Relaxed structures from a DFT study of a free-standing (110) film of 4 cation layers cut from rutile (P42/mnm) TiO2; 2×1 cell, with 2 HCl taken up on each face per 38 Å² cell

They can include metastable forms, forms that only their symmetry keeps from distorting, and reference structures, such as a clean host or a free molecule. Many lattices were held, and may come from another functional. Learned potentials proposed many of the starting structures, and made any amorphous part.

A film (4 Cl, 4 H, 32 O and 16 Ti atoms), relaxed in r2SCAN+rVV10:
56
Lattice="5.9013 0 0 0 6.4826 0 0 0 28.7" pbc="T T F"
H 2.134 0.01 6.984
H 3.768 0.01 6.984
Cl 0 6.48 7.059
O 2.951 6.461 7.514
Cl 2.951 3.227 7.598
O 0 3.229 8.274
Ti 1.374 3.227 9.441
Ti 4.528 3.226 9.442
O 1.477 1.249 9.48
O 4.425 1.249 9.48
O 1.475 5.209 9.479
O 4.428 5.209 9.479
Ti 5.9 6.464 9.452
Ti 2.949 6.474 9.597
O 2.951 3.232 10.699
O 0.001 3.228 10.76
O 0.001 6.473 11.458
O 2.951 6.472 11.47
Ti 2.951 3.234 12.565
O 1.48 1.965 12.722
O 4.424 1.965 12.722
O 1.477 4.498 12.721
O 4.425 4.498 12.72
Ti 0 3.232 12.792
Ti 1.44 6.476 12.758
Ti 4.462 6.475 12.759
O 0.001 6.474 13.995
O 2.951 6.472 14.005
O 0.001 3.232 14.705
O 2.952 3.234 14.714
Ti 2.951 6.475 15.918
O 1.475 1.259 15.988
O 4.428 1.258 15.988
Ti 1.512 3.235 15.952
Ti 4.39 3.235 15.951
O 1.473 5.208 15.989
O 4.431 5.207 15.99
Ti 0 6.476 16.143
O 0.001 3.229 17.24
O 2.951 3.234 17.252
O 2.952 6.473 17.949
O 0.001 6.479 18.01
Ti 0.001 3.225 19.113
O 1.479 1.972 19.235
O 4.424 1.971 19.235
O 1.472 4.495 19.226
O 4.431 4.494 19.226
Ti 2.952 3.243 19.26
Ti 1.578 6.476 19.267
Ti 4.325 6.476 19.268
O 2.952 6.473 20.435
Cl 0.001 6.461 21.112
O 0.001 3.2 21.2
Cl 2.952 3.278 21.65
H 0.816 3.34 21.716
H 5.087 3.341 21.716

A film (4 Cl, 4 H, 32 O and 16 Ti atoms), relaxed in r2SCAN+rVV10:
56
Lattice="5.9013 0 0 0 6.4826 0 0 0 28.8" pbc="T T F"
H 0.815 6.452 7.027
H 5.07 6.452 7.024
Cl 2.941 6.467 7.131
O 5.892 0.006 7.55
Cl 5.891 3.242 7.644
O 2.94 3.239 8.325
O 1.458 1.261 9.532
O 4.422 1.261 9.531
Ti 1.562 3.238 9.487
Ti 4.319 3.238 9.486
O 1.456 5.216 9.534
O 4.425 5.216 9.533
Ti 2.935 6.479 9.562
Ti 5.887 6.481 9.611
O 2.94 3.239 10.808
O 5.89 3.237 10.754
O 2.94 6.48 11.506
O 5.889 6.482 11.519
Ti 5.893 3.239 12.628
O 1.466 1.972 12.77
O 4.411 1.972 12.77
Ti 2.942 3.238 12.807
O 1.464 4.506 12.769
O 4.412 4.506 12.769
Ti 1.44 6.48 12.825
Ti 4.418 6.48 12.806
O 5.888 6.481 14.045
O 2.938 6.48 14.055
O 2.939 3.24 14.749
O 5.889 3.24 14.759
Ti 2.942 0.003 15.997
O 1.466 1.265 16.034
O 4.412 1.265 16.034
Ti 1.451 3.243 15.989
Ti 4.429 3.243 15.988
O 1.466 5.214 16.034
O 4.414 5.214 16.035
Ti 5.893 6.48 16.175
O 2.939 3.24 17.297
O 5.89 3.237 17.285
O 2.941 6.479 17.995
O 5.891 6.482 18.049
Ti 2.939 3.249 19.241
Ti 5.89 3.228 19.193
O 1.46 1.974 19.272
O 4.422 1.974 19.273
O 1.455 4.501 19.269
O 4.426 4.502 19.269
Ti 1.562 6.48 19.316
Ti 4.319 6.481 19.317
O 2.941 6.479 20.478
Cl 5.892 6.471 21.159
O 5.892 3.218 21.254
Cl 2.941 3.263 21.672
H 0.814 3.298 21.774
H 5.07 3.299 21.776

A film (4 Cl, 4 H, 32 O and 16 Ti atoms), relaxed in r2SCAN+rVV10:
56
Lattice="5.9013 0 0 0 6.4826 0 0 0 28.7" pbc="T T F"
H 2.133 6.377 6.976
H 3.764 6.377 6.976
Cl 5.899 6.432 7.045
O 2.948 0.017 7.496
Cl 2.947 3.242 7.581
O 5.899 3.234 8.262
Ti 1.375 3.233 9.426
Ti 4.521 3.232 9.424
Ti 5.898 6.468 9.439
O 1.47 1.253 9.459
O 4.425 1.253 9.459
O 1.476 5.211 9.468
O 4.42 5.211 9.468
Ti 2.947 6.48 9.582
O 2.948 3.228 10.687
O 5.898 3.233 10.746
O 5.898 6.476 11.44
O 2.948 6.48 11.453
Ti 2.946 3.236 12.566
O 1.472 1.969 12.707
O 4.423 1.969 12.707
Ti 5.897 3.236 12.75
O 1.473 4.502 12.702
O 4.421 4.503 12.702
Ti 1.436 6.478 12.749
Ti 4.457 6.477 12.741
O 2.948 6.476 13.987
O 5.898 6.476 13.979
O 2.946 3.239 14.697
O 5.897 3.24 14.684
Ti 2.948 -0.001 15.908
Ti 1.478 3.24 15.933
Ti 4.402 3.24 15.922
O 1.469 1.265 15.969
O 4.423 1.264 15.969
O 1.47 5.213 15.972
O 4.424 5.213 15.972
Ti 5.898 6.48 16.13
O 2.947 3.239 17.228
O 5.899 3.237 17.228
O 2.947 0 17.93
O 5.898 0.001 17.992
Ti 2.945 3.25 19.138
O 1.474 1.98 19.212
O 4.422 1.98 19.212
Ti 5.896 3.237 19.172
O 1.471 4.504 19.209
O 4.424 4.503 19.208
Ti 1.571 0.003 19.254
Ti 4.324 0.003 19.254
O 2.948 0.001 20.423
Cl 5.898 6.479 21.071
O 2.948 3.26 21.201
Cl 5.898 3.236 21.619
H 2.123 3.223 21.724
H 3.773 3.223 21.724
